Relaxed structures: P63mc CdS(10-10) on Pm-3m CsHgF3(100)

3 cells of CdS(10-10) on 4 of CsHgF3(100), with [0001] along [011]; the film is strained by +3.9% and −4.3% in the plane and −0.1% along its normal. The learned potential PET-MAD placed the film on the substrate, for up to three pairs of terminations. DFT then relaxed up to 6 Å on each side of the interface, with the rest of the substrate held and the rest of the film rigid, and the same atoms of each slab alone.

The interface (36 Cd, 20 Cs, 60 F, 20 Hg and 36 S atoms), relaxed in r2SCAN+rVV10:
172
Lattice="4.5725 4.5725 0 -9.145 9.145 0 0 0 56" pbc="T T F"
F 2.279 2.288 7.129
F -2.294 6.86 7.129
F 2.279 6.86 7.129
F -2.294 11.433 7.129
Cs -0.005 4.571 7.34
Cs 4.567 4.571 7.34
Cs -4.578 9.143 7.34
Cs -0.005 9.143 7.34
Hg -2.289 2.289 9.373
F -0.003 2.275 9.423
Hg 2.284 2.289 9.373
F -2.294 4.574 9.425
F 2.279 4.574 9.425
F -4.575 6.847 9.423
F -0.003 6.847 9.423
Hg -6.861 6.862 9.373
Hg -2.289 6.862 9.373
F -6.866 9.146 9.425
F -2.294 9.146 9.425
F -4.575 11.42 9.423
F 2.284 2.283 11.663
Cs -0.004 4.569 11.713
Cs 4.569 4.569 11.713
F -2.288 6.856 11.663
F 2.284 6.856 11.663
Cs -4.576 9.142 11.713
Cs -0.004 9.142 11.713
F -2.288 11.428 11.663
Hg -2.286 2.286 13.951
F 0 2.286 13.951
Hg 2.286 2.286 13.951
F -2.286 4.572 13.951
F 2.286 4.572 13.951
Hg -6.859 6.859 13.951
F -4.572 6.859 13.951
Hg -2.286 6.859 13.951
F 0 6.859 13.951
F -6.859 9.145 13.951
F -2.286 9.145 13.951
F -4.572 11.431 13.951
Cs 0 0 16.237
F -2.286 2.286 16.237
F 2.286 2.286 16.237
Cs -4.572 4.573 16.237
Cs 0 4.572 16.237
F -6.859 6.859 16.237
F -2.286 6.859 16.237
Cs -4.572 9.145 16.237
Hg -2.286 2.286 18.523
F 0 2.286 18.523
Hg 2.286 2.286 18.523
F -2.286 4.572 18.523
F 2.286 4.572 18.523
Hg -6.859 6.859 18.523
F -4.572 6.859 18.523
Hg -2.286 6.859 18.523
F 0 6.859 18.523
F -6.859 9.145 18.523
F -2.286 9.145 18.523
F -4.572 11.431 18.523
Cs 0 0 20.809
F -2.286 2.286 20.809
F 2.286 2.286 20.809
Cs -4.572 4.573 20.809
Cs 0 4.572 20.809
F -6.859 6.859 20.809
F -2.286 6.859 20.809
Cs -4.572 9.145 20.809
Hg -2.286 2.286 23.096
F 0 2.286 23.096
Hg 2.286 2.286 23.096
F -2.286 4.572 23.096
F 2.286 4.572 23.096
Hg -6.859 6.859 23.096
F -4.572 6.859 23.096
Hg -2.286 6.859 23.096
F 0 6.859 23.096
F -6.859 9.145 23.096
F -2.286 9.145 23.096
F -4.572 11.431 23.096
Cs -0.001 0.046 25.224
Cs -0.107 4.463 25.257
Cs -4.357 4.693 25.261
Cs -4.69 9.002 25.271
F -2.152 2.155 25.423
F -2.288 6.833 25.39
F -7.068 7.121 25.435
F -6.679 11.552 25.37
F -2.237 9.424 26.675
F 0.137 6.825 26.794
F -0.054 2.124 27.416
F -4.075 6.748 27.642
Hg -1.885 7.374 27.624
F -7.206 9.085 27.565
Hg -6.896 11.327 27.61
Hg 2.115 6.542 27.676
Hg -2.7 11.262 27.7
F 1.404 4.198 27.9
F -1.963 4.543 27.909
F -4.964 10.277 27.995
Cd -0.218 3.464 29.293
Cd -3.364 5.599 29.429
S -0.694 8.531 29.513
Cd -6.032 9.116 29.661
S 2.725 6.078 29.975
S -3.25 11.854 29.975
S 1.861 2.053 30.559
Cd 3.672 3.814 30.689
S -4.19 7.799 30.732
S -1.313 5.075 30.871
Cd 0.494 6.8 30.932
Cd -2.479 9.622 30.945
Cd 1.39 1.462 33.065
S 4.166 4.218 33.182
Cd -4.731 7.519 33.176
Cd -1.691 4.457 33.257
S 1.09 7.26 33.318
S -1.94 10.286 33.298
S 0.323 3.432 34.343
S -2.725 6.48 34.343
S -5.774 9.529 34.343
Cd 2.12 5.219 34.372
Cd -0.929 8.267 34.372
Cd -3.977 11.316 34.372
Cd -0.167 2.935 36.78
S 2.612 5.717 36.809
Cd -3.216 5.983 36.78
S -0.436 8.766 36.809
Cd -6.264 9.031 36.78
S -3.485 11.814 36.809
S 1.847 1.908 37.932
S -1.201 4.956 37.932
S -4.249 8.005 37.932
Cd 3.644 3.695 37.961
Cd 0.595 6.743 37.961
Cd -2.453 9.791 37.961
Cd 1.357 1.411 40.369
S 4.136 4.193 40.398
Cd -1.691 4.459 40.369
S 1.088 7.241 40.398
Cd -4.74 7.507 40.369
S -1.96 10.29 40.398
S 0.323 3.432 41.522
S -2.725 6.48 41.522
S -5.774 9.529 41.522
Cd 2.12 5.219 41.55
Cd -0.929 8.267 41.55
Cd -3.977 11.316 41.55
Cd -0.167 2.935 43.959
S 2.612 5.717 43.987
Cd -3.216 5.983 43.959
S -0.436 8.766 43.987
Cd -6.264 9.031 43.959
S -3.485 11.814 43.987
S 1.819 1.874 45.136
Cd 3.609 3.666 45.065
S -1.229 4.922 45.136
Cd 0.561 6.714 45.065
S -4.277 7.971 45.136
Cd -2.487 9.763 45.065
S 4.112 4.167 47.511
S 1.064 7.216 47.511
S -1.984 10.264 47.511
Cd 1.359 1.417 47.643
Cd -1.689 4.465 47.643
Cd -4.738 7.514 47.643
Cd 1.828 4.929 48.144
Cd -1.22 7.977 48.144
Cd -4.269 11.026 48.144
S 0.195 3.299 48.843
S -2.854 6.348 48.843
S -5.902 9.396 48.843

The strained slab of P63mc CdS(10-10) alone (36 Cd and 36 S atoms), relaxed in r2SCAN+rVV10:
72
Lattice="4.5725 4.5725 0 -9.145 9.145 0 0 0 33.6" pbc="T T F"
S 2.464 5.574 7.122
S -0.585 8.623 7.121
S -3.633 11.671 7.12
Cd -0.477 2.632 7.826
Cd -3.524 5.681 7.825
Cd -6.573 8.729 7.824
Cd 3.626 3.689 8.321
Cd 0.577 6.738 8.322
Cd -2.471 9.786 8.321
S 1.806 1.868 8.454
S -1.242 4.917 8.455
S -4.291 7.964 8.454
S 4.087 4.143 10.834
S 1.039 7.192 10.835
S -2.01 10.24 10.835
Cd 1.301 1.366 10.9
Cd -1.747 4.414 10.901
Cd -4.796 7.462 10.9
S 0.304 3.417 11.979
Cd 2.101 5.204 12.008
S -2.744 6.466 11.979
Cd -0.948 8.252 12.008
S -5.793 9.514 11.979
Cd -3.996 11.301 12.008
Cd -0.186 2.92 14.416
S 2.593 5.703 14.445
Cd -3.234 5.968 14.416
S -0.455 8.751 14.445
Cd -6.283 9.017 14.416
S -3.503 11.799 14.445
S 1.828 1.893 15.569
Cd 3.625 3.68 15.598
S -1.22 4.941 15.569
Cd 0.577 6.728 15.598
S -4.268 7.99 15.569
Cd -2.472 9.777 15.598
Cd 1.338 1.396 18.006
S 4.117 4.178 18.035
Cd -1.71 4.444 18.006
S 1.069 7.227 18.035
Cd -4.759 7.493 18.006
S -1.979 10.275 18.035
S 0.304 3.417 19.158
Cd 2.101 5.204 19.187
S -2.744 6.466 19.158
Cd -0.948 8.252 19.187
S -5.793 9.514 19.158
Cd -3.996 11.301 19.187
Cd -0.186 2.92 21.595
S 2.593 5.703 21.624
Cd -3.234 5.968 21.595
S -0.455 8.751 21.624
Cd -6.283 9.017 21.595
S -3.503 11.799 21.624
Cd 3.59 3.651 22.702
Cd 0.542 6.7 22.702
Cd -2.506 9.748 22.702
S 1.8 1.859 22.772
S -1.248 4.908 22.772
S -4.296 7.956 22.772
S 4.094 4.152 25.147
S 1.045 7.201 25.147
S -2.003 10.249 25.147
Cd 1.34 1.402 25.279
Cd -1.708 4.451 25.279
Cd -4.756 7.499 25.279
Cd 1.809 4.914 25.78
Cd -1.239 7.963 25.78
Cd -4.287 11.011 25.78
S 0.176 3.285 26.48
S -2.873 6.333 26.48
S -5.921 9.381 26.48

The interface (36 Cd, 20 Cs, 60 F, 20 Hg and 36 S atoms), relaxed in r2SCAN+rVV10:
172
Lattice="4.5725 4.5725 0 -9.145 9.145 0 0 0 56" pbc="T T F"
F -0.002 2.28 6.744
Hg 2.282 2.286 6.727
F -2.292 4.573 6.739
F 2.281 4.573 6.739
F -4.574 6.853 6.744
Hg -2.29 6.859 6.727
F -0.002 6.853 6.744
Hg 2.282 6.859 6.727
F -6.864 9.145 6.739
F -2.292 9.145 6.739
F -4.574 11.425 6.744
Hg -2.29 11.431 6.727
Cs -0.004 4.569 8.982
Cs 4.569 4.569 8.982
F -2.288 6.853 9.047
F 2.284 6.853 9.047
Cs -4.576 9.142 8.982
Cs -0.004 9.142 8.982
F -6.861 11.426 9.047
F -2.288 11.426 9.047
Hg -2.286 2.286 11.319
F 0 2.286 11.319
Hg 2.286 2.286 11.319
F -2.286 4.572 11.319
F 2.286 4.572 11.319
Hg -6.859 6.859 11.319
F -4.572 6.859 11.319
Hg -2.286 6.859 11.319
F 0 6.859 11.319
F -6.859 9.145 11.319
F -2.286 9.145 11.319
F -4.572 11.431 11.319
Cs 0 0 13.605
F -2.286 2.286 13.605
F 2.286 2.286 13.605
Cs -4.572 4.573 13.605
Cs 0 4.572 13.605
F -6.859 6.859 13.605
F -2.286 6.859 13.605
Cs -4.572 9.145 13.605
Hg -2.286 2.286 15.892
F 0 2.286 15.892
Hg 2.286 2.286 15.892
F -2.286 4.572 15.892
F 2.286 4.572 15.892
Hg -6.859 6.859 15.892
F -4.572 6.859 15.892
Hg -2.286 6.859 15.892
F 0 6.859 15.892
F -6.859 9.145 15.892
F -2.286 9.145 15.892
F -4.572 11.431 15.892
Cs 0 0 18.178
F -2.286 2.286 18.178
F 2.286 2.286 18.178
Cs -4.572 4.573 18.178
Cs 0 4.572 18.178
F -6.859 6.859 18.178
F -2.286 6.859 18.178
Cs -4.572 9.145 18.178
Hg -2.286 2.286 20.464
F 0 2.286 20.464
Hg 2.286 2.286 20.464
F -2.286 4.572 20.464
F 2.286 4.572 20.464
Hg -6.859 6.859 20.464
F -4.572 6.859 20.464
Hg -2.286 6.859 20.464
F 0 6.859 20.464
F -6.859 9.145 20.464
F -2.286 9.145 20.464
F -4.572 11.431 20.464
Cs -4.569 4.584 22.719
Cs 0.012 4.568 22.71
F 2.26 6.848 22.708
Cs -4.578 9.156 22.722
F -2.294 11.404 22.716
Cs -4.572 13.711 22.709
F -2.252 6.916 22.807
F -6.83 11.444 22.808
F -0.06 2.258 24.909
F -2.305 4.503 24.932
F -6.879 9.085 24.925
F 2.264 4.637 24.978
F -4.645 6.835 24.98
Hg -2.281 6.868 24.972
Hg -6.863 11.422 25.007
F -4.505 11.397 25.014
Hg -2.259 2.284 25.092
Hg -6.863 6.888 25.115
F 0.089 6.923 25.069
F -2.211 9.236 25.113
F 2.21 2.265 27.122
Cs 4.491 4.537 27.105
Cs -4.501 4.571 27.111
Cs -0.035 4.583 27.054
F -2.384 6.718 27.074
Cs -4.545 9.095 27.112
F -1.81 2.342 27.762
F -6.873 7.441 27.802
Cd -1.502 1.85 29.97
S 1.406 4.603 30.048
S -1.571 7.75 29.986
Cd -7.423 7.778 29.982
S -4.699 10.715 30.027
Cd -4.523 4.782 30.836
S 0.69 0.832 30.916
Cd 2.502 2.654 31.166
S -2.234 3.961 31.169
Cd -0.461 5.814 31.18
S -5.323 7.072 31.193
Cd -3.493 8.867 31.194
Cd 0.262 0.422 33.43
S 3.041 3.192 33.609
Cd -2.762 3.455 33.619
S 0.001 6.263 33.636
Cd -5.848 6.543 33.632
S -3.032 9.302 33.646
S -0.764 2.445 34.711
Cd 1.033 4.231 34.739
S -3.812 5.493 34.711
Cd -2.015 7.28 34.739
S -6.861 8.541 34.711
Cd -5.064 10.328 34.739
Cd -1.254 1.947 37.147
Cd -4.302 4.996 37.147
Cd -7.351 8.044 37.147
S 1.525 4.73 37.176
S -1.523 7.778 37.176
S -4.572 10.826 37.176
S 0.76 0.92 38.3
Cd 2.557 2.707 38.329
S -2.288 3.969 38.3
Cd -0.491 5.755 38.329
S -5.336 7.017 38.3
Cd -3.54 8.804 38.329
Cd 0.27 0.423 40.737
Cd -2.778 3.471 40.737
Cd -5.827 6.52 40.737
S 3.049 3.206 40.766
S 0.001 6.254 40.766
S -3.047 9.302 40.766
S -0.764 2.445 41.889
Cd 1.033 4.231 41.918
S -3.812 5.493 41.889
Cd -2.015 7.28 41.918
S -6.861 8.541 41.889
Cd -5.064 10.328 41.918
Cd -1.254 1.947 44.326
Cd -4.302 4.996 44.326
Cd -7.351 8.044 44.326
S 1.525 4.73 44.355
S -1.523 7.778 44.355
S -4.572 10.826 44.355
Cd 2.522 2.679 45.433
Cd -0.526 5.727 45.433
Cd -3.574 8.775 45.433
S 0.732 0.886 45.503
S -2.316 3.935 45.503
S -5.364 6.983 45.503
S 3.026 3.18 47.878
S -0.023 6.228 47.878
S -3.071 9.276 47.878
Cd 0.272 0.429 48.01
Cd -2.776 3.478 48.01
Cd -5.824 6.526 48.01
Cd 0.741 3.941 48.512
Cd -2.307 6.99 48.512
Cd -5.355 10.038 48.512
S -0.892 2.312 49.211
S -3.941 5.36 49.211
S -6.989 8.409 49.211
